Relaxed surfaces of CoSn (P213)

Miller indices refer to the conventional cell with roughly a = 4.9 Å. A slab's termination, or an adsorbate's site, needn't be the most stable one. Unless it was free, the lattice is the bulk crystal's, which may come from another functional.

A (100) slab (12 Co and 12 Sn atoms), relaxed in PBEsol with the first 10 atoms held:
24
Lattice="4.9408 0 0 0 4.9408 0 0 0 29.0128" pbc="T T F"
Co 0.707 0.707 11.991
Sn 1.674 3.267 12.081
Sn 3.267 0.797 12.958
Co 4.234 3.177 13.048
Co 1.763 4.234 14.462
Sn 0.797 1.674 14.551
Sn 4.144 4.144 15.428
Co 3.177 1.763 15.518
Co 0.707 0.707 16.932
Sn 1.674 3.267 17.022
Sn 1.404 3.344 7.094
Sn 3.314 0.656 7.825
Co 4.03 3.063 8.259
Sn 0.828 1.65 9.55
Co 1.751 4.194 9.571
Sn 4.141 4.171 10.488
Co 3.157 1.757 10.576
Co 4.177 3.173 17.794
Sn 3.31 0.759 18.184
Co 0.893 1.891 19.079
Co 0.913 4.481 19.124
Sn 4.051 3.211 20.489
Co 4.397 0.739 20.622
Sn 1.946 0.761 21.198

A (100) slab (12 Co and 12 Sn atoms), relaxed in PBEsol:
24
Lattice="4.9408 0 0 0 4.9408 0 0 0 27.6886" pbc="T T F"
Sn 1.502 3.019 7.108
Co 0.783 0.494 7.493
Sn 3.284 0.597 7.817
Co 4.152 3.022 8.295
Co 1.791 4.082 9.557
Sn 0.859 1.608 9.73
Sn 4.154 4.16 10.539
Co 3.214 1.771 10.668
Co 0.709 0.693 12.109
Sn 1.679 3.26 12.162
Sn 3.271 0.796 13.043
Co 4.243 3.186 13.145
Co 1.773 4.226 14.544
Sn 0.801 1.675 14.645
Sn 4.15 4.151 15.526
Co 3.179 1.777 15.58
Co 0.744 0.699 17.021
Sn 1.683 3.252 17.15
Sn 3.33 0.862 17.958
Co 4.262 3.329 18.132
Co 1.682 4.389 19.394
Sn 0.813 1.874 19.871
Co 3.253 1.977 20.195
Sn 3.973 4.393 20.581

A (110) slab (12 Co and 12 Sn atoms), relaxed in PBEsol:
24
Lattice="4.9408 0 0 0 6.9874 0 0 0 24.2547" pbc="T T F"
Sn 1.83 1.229 7.171
Sn 0.43 5.508 7.621
Co 4.321 0.863 7.929
Co 2.893 5.507 8.516
Co 0.943 3.29 8.721
Sn 3.416 3.008 9.112
Co 1.801 0.753 9.671
Sn 4.162 6.982 10.208
Sn 1.649 5.216 10.636
Sn 0.803 2.403 11.215
Co 4.196 4.47 11.248
Co 3.196 1.747 11.945
Co 0.726 0 12.31
Co 1.726 4.265 13.007
Sn 3.274 6.331 13.04
Sn 4.119 3.519 13.618
Sn 1.692 1.752 14.047
Co 4.271 0.994 14.584
Sn 0.945 5.726 15.142
Co 3.414 5.445 15.534
Co 0.422 3.228 15.739
Co 1.85 0.884 16.325
Sn 2.9 3.226 16.634
Sn 4.301 0.518 17.083

A (210) slab (20 Co and 20 Sn atoms), relaxed in PBEsol:
40
Lattice="4.9408 0 0 0 11.0481 0 0 0 23.831" pbc="T T F"
Sn 0.609 8.798 7.01
Sn 4.5 2.482 7.105
Sn 1.968 0.482 7.226
Co 2.057 3.107 7.629
Sn 3.028 5.51 7.565
Co 0.506 6.417 7.684
Co 3.038 8.058 7.836
Co 4.452 10.934 7.91
Sn 0.615 4.407 9.284
Co 0.862 1.824 9.437
Co 1.779 10.124 9.391
Sn 1.595 7.357 9.762
Sn 4.156 9.189 9.766
Sn 3.347 1.175 9.891
Co 3.007 3.691 9.897
Co 4.071 6.404 9.955
Sn 0.811 0.058 11.523
Co 1.735 5.676 11.649
Co 0.707 8.53 11.849
Sn 1.642 2.947 11.881
Sn 4.113 4.786 11.95
Co 3.177 10.252 11.982
Co 4.205 2.058 12.182
Sn 3.281 7.675 12.308
Co 1.6 1.33 13.876
Co 0.536 4.043 13.934
Sn 0.876 6.559 13.94
Sn 4.065 0.377 14.069
Sn 1.685 9.593 14.064
Co 3.332 5.91 14.394
Co 4.25 8.658 14.44
Sn 3.085 3.326 14.547
Co 1.982 7.848 15.921
Co 0.568 10.723 15.995
Co 2.976 1.317 16.147
Co 4.528 4.627 16.202
Sn 0.558 2.224 16.266
Sn 4.439 7.252 16.605
Sn 2.029 5.252 16.726
Sn 3.079 9.984 16.821

A (201) slab (20 Co and 20 Sn atoms), relaxed in PBEsol:
40
Lattice="4.9408 0 0 0 11.0481 0 0 0 25.7203" pbc="T T F"
Sn 0.735 0.06 7.364
Sn 1.739 7.132 7.716
Co 3.154 10.996 8.337
Co 1.645 2.226 8.592
Sn 4.085 2.209 8.797
Co 4.311 6.601 8.775
Co 0.742 9.158 8.995
Sn 0.951 4.598 9.052
Sn 3.279 8.83 9.573
Sn 1.54 0.366 10.243
Co 3.186 4.153 10.266
Co 1.796 6.832 10.384
Co 0.692 2.707 10.992
Co 4.131 10.814 11.009
Sn 4.185 6.296 11.209
Sn 0.801 8.864 11.595
Sn 3.304 2.15 11.893
Sn 1.679 4.815 12.181
Co 3.186 8.513 12.432
Co 1.802 0.167 12.757
Co 4.273 4.252 12.963
Co 0.715 6.954 13.288
Sn 4.15 10.652 13.54
Sn 0.834 2.27 13.827
Sn 3.272 6.603 14.125
Sn 1.714 9.171 14.511
Co 3.162 1.712 14.728
Co 1.661 4.653 14.711
Co 4.266 8.636 15.336
Co 0.716 0.266 15.455
Sn 4.011 4.053 15.478
Sn 0.809 6.638 16.147
Co 3.212 6.309 16.726
Sn 3.421 10.869 16.668
Sn 1.614 2.211 16.923
Co 1.84 8.866 16.945
Co 4.115 2.194 17.128
Co 0.683 4.471 17.384
Sn 4.209 8.336 18.004
Sn 3.206 4.36 18.356
